Relaxed structures: Fm-3m SrF2(110) on I41/a BaMoO4(001)

4 cells of SrF2(110) on 3 of BaMoO4(001), with [1-10] along [110]; the film is strained by +2.7% and −3.2% in the plane and +0.5% along its normal. The learned potential PET-MAD placed the film on the substrate, for up to three pairs of terminations. DFT then relaxed up to 6 Å on each side of the interface, with the rest of the substrate held and the rest of the film rigid, and the same atoms of each slab alone.

The interface (18 Ba, 72 F, 18 Mo, 72 O and 36 Sr atoms), relaxed in r2SCAN+rVV10:
216
Lattice="5.5882 5.5882 0 -11.1764 5.5882 0 0 0 50.4" pbc="T T F"
O -1.234 2.029 7.128
O -4.369 3.564 7.127
O 1.219 3.564 7.127
O -6.822 7.617 7.128
O -1.234 7.617 7.128
O -4.369 9.152 7.127
Mo -0.004 2.792 8.119
Ba -8.383 5.587 8.063
Ba -2.795 5.587 8.063
Ba 2.793 5.587 8.063
Mo -5.592 8.38 8.119
Mo -0.004 8.38 8.119
O 0.779 1.482 9.057
O -6.371 4.098 9.066
O -0.783 4.098 9.066
O -4.809 7.07 9.057
O 0.779 7.07 9.057
O -6.371 9.687 9.066
O -2.094 1.492 10.228
O -3.495 4.094 10.228
O 2.093 4.094 10.228
O -7.682 7.08 10.228
O -2.094 7.08 10.228
O -3.496 9.682 10.228
Ba -0.001 0.001 11.208
Mo -2.794 2.794 11.211
Mo 2.795 2.794 11.211
Ba -5.589 5.589 11.208
Ba -0.001 5.589 11.208
Mo -2.794 8.382 11.211
O -4.093 2.102 12.201
O 1.496 2.102 12.201
O -1.495 3.486 12.201
O -4.093 7.69 12.201
O -7.084 9.074 12.201
O -1.495 9.074 12.201
O -9.681 4.896 13.373
O -4.093 4.896 13.373
O 1.495 4.896 13.373
O -7.084 6.28 13.373
O -1.495 6.28 13.373
O 4.093 6.28 13.373
Ba -5.588 2.794 14.365
Ba 0 2.794 14.365
Mo -8.382 5.588 14.365
Mo -2.794 5.588 14.365
Mo 2.794 5.588 14.365
Ba -5.588 8.382 14.365
O -7.69 4.29 15.358
O -2.102 4.29 15.358
O 3.486 4.29 15.358
O -9.074 6.887 15.358
O -3.486 6.887 15.358
O 2.102 6.887 15.358
O -0.692 1.299 16.529
O -4.896 4.29 16.529
O 0.692 4.29 16.529
O -6.28 6.887 16.529
O -0.692 6.887 16.529
O -4.896 9.878 16.529
Mo 0 0 17.522
Ba -2.794 2.794 17.522
Ba 2.794 2.794 17.522
Mo -5.588 5.588 17.522
Mo 0 5.588 17.522
Ba -2.794 8.382 17.522
O -6.887 4.896 18.514
O -1.299 4.896 18.514
O 4.29 4.896 18.514
O -9.878 6.28 18.514
O -4.29 6.28 18.514
O 1.299 6.28 18.514
O -1.299 2.102 19.686
O -4.29 3.486 19.686
O 1.299 3.486 19.686
O -6.887 7.69 19.686
O -1.299 7.69 19.686
O -4.29 9.074 19.686
Ba -8.378 5.626 20.645
Mo 0 2.8 20.688
Ba -2.792 5.515 20.674
Ba 2.776 5.621 20.671
Mo -5.588 8.39 20.674
Mo -0.004 8.38 20.681
O 0.734 1.505 21.66
O -6.282 4.114 21.654
O -0.71 4.087 21.673
O -4.857 7.11 21.666
O 0.714 7.13 21.701
O -6.291 9.681 21.665
O -1.962 7.101 22.629
O 1.905 4.131 22.718
O -1.956 1.504 22.763
O -7.602 7.205 22.817
O -3.519 9.684 22.767
O -3.464 4.107 23.063
Mo -2.717 8.348 23.619
Mo 2.716 2.908 23.703
Ba -11.091 5.563 23.84
Ba -5.624 5.635 23.795
Mo -2.668 2.713 23.861
Ba -0.084 5.641 24.105
O -3.885 7.51 24.64
O -1.424 9.041 24.601
O 1.474 2.132 24.68
O 3.81 3.833 24.737
O -1.329 3.327 24.836
O 1.786 7.394 24.85
F -6.17 6.107 26.365
F -0.007 0.03 26.487
F 0.737 4.904 26.529
F -1.372 6.866 26.709
Sr 0.304 2.484 26.914
F -4.183 4.256 26.868
Sr 3.15 5.189 26.948
Sr -6.574 3.747 27.025
Sr -3.813 6.655 27.025
F -3.369 9.027 27.061
F -1.973 1.898 27.196
F 2.656 2.877 27.194
F 1.298 1.341 28.934
Sr -3.129 3.122 28.866
F -0.645 3.543 28.927
F 4.253 4.254 28.93
F -7.583 4.931 28.923
Sr -0.35 5.922 28.853
F 2.042 6.181 28.935
Sr -7.391 7.361 28.929
F -4.957 7.616 28.918
Sr -4.517 10.121 28.865
F -2.792 5.609 28.962
F 0.004 8.344 28.965
F -2.125 2.111 30.943
F -8.381 8.367 30.945
F -3.51 9.094 30.919
Sr 0.329 2.44 30.968
Sr -6.633 3.841 30.992
F -4.183 4.175 30.961
F 0.667 4.902 30.98
Sr 3.135 5.243 30.971
F -6.313 6.306 30.992
Sr -3.85 6.628 30.989
F -1.388 6.969 30.954
F -5.574 11.149 30.988
F 1.372 1.411 33.01
F -5.613 2.808 33.01
Sr -3.153 3.141 33.01
F -0.692 3.475 33.009
F 4.166 4.205 33.01
F -7.677 4.872 33.009
F -2.819 5.603 33.01
Sr -0.359 5.935 33.01
F 2.102 6.269 33.009
Sr -7.344 7.332 33.01
F -4.883 7.666 33.009
Sr -4.55 10.127 33.01
F -2.121 2.11 35.061
Sr 0.34 2.443 35.061
Sr -6.645 3.84 35.061
F -4.185 4.173 35.061
F 0.674 4.904 35.061
Sr 3.134 5.237 35.061
F -6.312 6.301 35.061
Sr -3.851 6.634 35.061
F -1.391 6.967 35.061
F -8.376 8.364 35.061
F -3.518 9.095 35.061
F -5.582 11.159 35.061
F 1.372 1.411 37.113
F -5.613 2.808 37.113
Sr -3.153 3.141 37.113
F -0.692 3.475 37.112
F 4.166 4.205 37.113
F -7.677 4.872 37.112
F -2.819 5.603 37.113
Sr -0.359 5.935 37.113
F 2.102 6.269 37.112
Sr -7.344 7.332 37.113
F -4.883 7.666 37.112
Sr -4.55 10.127 37.113
Sr 0.34 2.442 39.139
Sr -6.645 3.839 39.139
Sr 3.135 5.236 39.139
Sr -3.851 6.633 39.139
F -2.12 2.111 39.174
F -4.181 4.169 39.174
F 0.674 4.905 39.174
F -6.311 6.302 39.174
F -1.387 6.963 39.174
F -8.372 8.36 39.174
F -3.517 9.096 39.174
F -5.578 11.154 39.174
F 1.376 1.407 41.183
F -5.609 2.804 41.183
F -0.696 3.477 41.185
F 4.17 4.201 41.183
F -7.681 4.874 41.185
F -2.815 5.598 41.183
F 2.099 6.271 41.185
F -4.887 7.668 41.185
Sr -3.153 3.139 41.285
Sr -0.359 5.934 41.285
Sr -7.344 7.331 41.285
Sr -4.55 10.125 41.285
Sr 0.342 2.44 43.095
Sr -6.644 3.837 43.095
Sr 3.136 5.234 43.095
Sr -3.85 6.631 43.095
F -0.065 0.053 43.25
F -2.043 2.034 43.249
F 2.729 2.847 43.25
F -4.256 4.244 43.25
F 0.751 4.828 43.249
F -6.235 6.225 43.249
F -1.462 7.038 43.25
F -3.441 9.019 43.249

The strained slab of Fm-3m SrF2(110) alone (72 F and 36 Sr atoms), relaxed in r2SCAN+rVV10:
108
Lattice="5.5882 5.5882 0 -11.1764 5.5882 0 0 0 30.24" pbc="T T F"
F -0.063 0.052 6.931
F -2.044 2.035 6.932
F 2.729 2.848 6.932
F -4.255 4.245 6.932
F 0.751 4.828 6.933
F -6.234 6.226 6.934
F -1.461 7.039 6.931
F -3.44 9.02 6.932
Sr 0.342 2.44 7.087
Sr -6.642 3.837 7.087
Sr 3.137 5.234 7.087
Sr -3.849 6.632 7.086
Sr -3.152 3.141 8.895
Sr -0.358 5.934 8.892
Sr -7.343 7.331 8.896
Sr -4.55 10.126 8.893
F 1.378 1.407 8.998
F -5.608 2.804 8.998
F -0.695 3.478 8.998
F 4.171 4.2 8.999
F -7.68 4.874 8.998
F -2.813 5.598 8.998
F 2.099 6.271 8.998
F -4.885 7.669 8.997
F -2.121 2.112 11.009
Sr 0.34 2.442 11.043
Sr -6.645 3.839 11.043
F -4.181 4.171 11.008
F 0.673 4.906 11.009
Sr 3.134 5.236 11.043
F -6.312 6.303 11.008
Sr -3.85 6.634 11.043
F -1.387 6.965 11.009
F -8.373 8.361 11.009
F -3.518 9.098 11.01
F -5.579 11.156 11.009
F 1.373 1.412 13.07
F -5.613 2.809 13.07
Sr -3.152 3.142 13.07
F -0.692 3.475 13.069
F 4.167 4.206 13.07
F -7.677 4.872 13.069
F -2.819 5.603 13.07
Sr -0.358 5.936 13.07
F 2.102 6.269 13.069
Sr -7.343 7.333 13.07
F -4.883 7.666 13.069
Sr -4.549 10.127 13.07
F -2.12 2.11 15.121
Sr 0.34 2.443 15.121
Sr -6.645 3.84 15.121
F -4.184 4.174 15.121
F 0.674 4.904 15.121
Sr 3.134 5.237 15.121
F -6.311 6.301 15.121
Sr -3.851 6.634 15.121
F -1.39 6.968 15.121
F -8.375 8.365 15.121
F -3.517 9.096 15.121
F -5.581 11.159 15.121
F 1.373 1.412 17.173
F -5.613 2.809 17.173
Sr -3.152 3.142 17.173
F -0.692 3.475 17.172
F 4.167 4.206 17.173
F -7.677 4.872 17.172
F -2.819 5.603 17.173
Sr -0.358 5.936 17.173
F 2.102 6.269 17.172
Sr -7.343 7.333 17.173
F -4.883 7.666 17.172
Sr -4.549 10.127 17.173
F -2.12 2.111 19.234
Sr 0.341 2.442 19.199
Sr -6.644 3.839 19.199
F -4.18 4.17 19.234
F 0.674 4.905 19.234
Sr 3.135 5.237 19.199
F -6.311 6.302 19.234
Sr -3.85 6.633 19.199
F -1.386 6.964 19.234
F -8.372 8.361 19.234
F -3.517 9.096 19.234
F -5.578 11.155 19.234
F 1.377 1.407 21.243
F -5.609 2.804 21.243
F -0.695 3.478 21.244
F 4.171 4.202 21.243
F -7.68 4.875 21.244
F -2.814 5.599 21.243
F 2.099 6.272 21.244
F -4.886 7.669 21.244
Sr -3.153 3.14 21.345
Sr -0.359 5.934 21.345
Sr -7.344 7.331 21.345
Sr -4.55 10.125 21.345
Sr 0.342 2.44 23.155
Sr -6.643 3.837 23.155
Sr 3.136 5.234 23.155
Sr -3.849 6.631 23.155
F -0.064 0.054 23.309
F -2.043 2.034 23.309
F 2.73 2.848 23.309
F -4.255 4.245 23.309
F 0.751 4.829 23.309
F -6.234 6.226 23.309
F -1.461 7.039 23.309
F -3.44 9.02 23.309
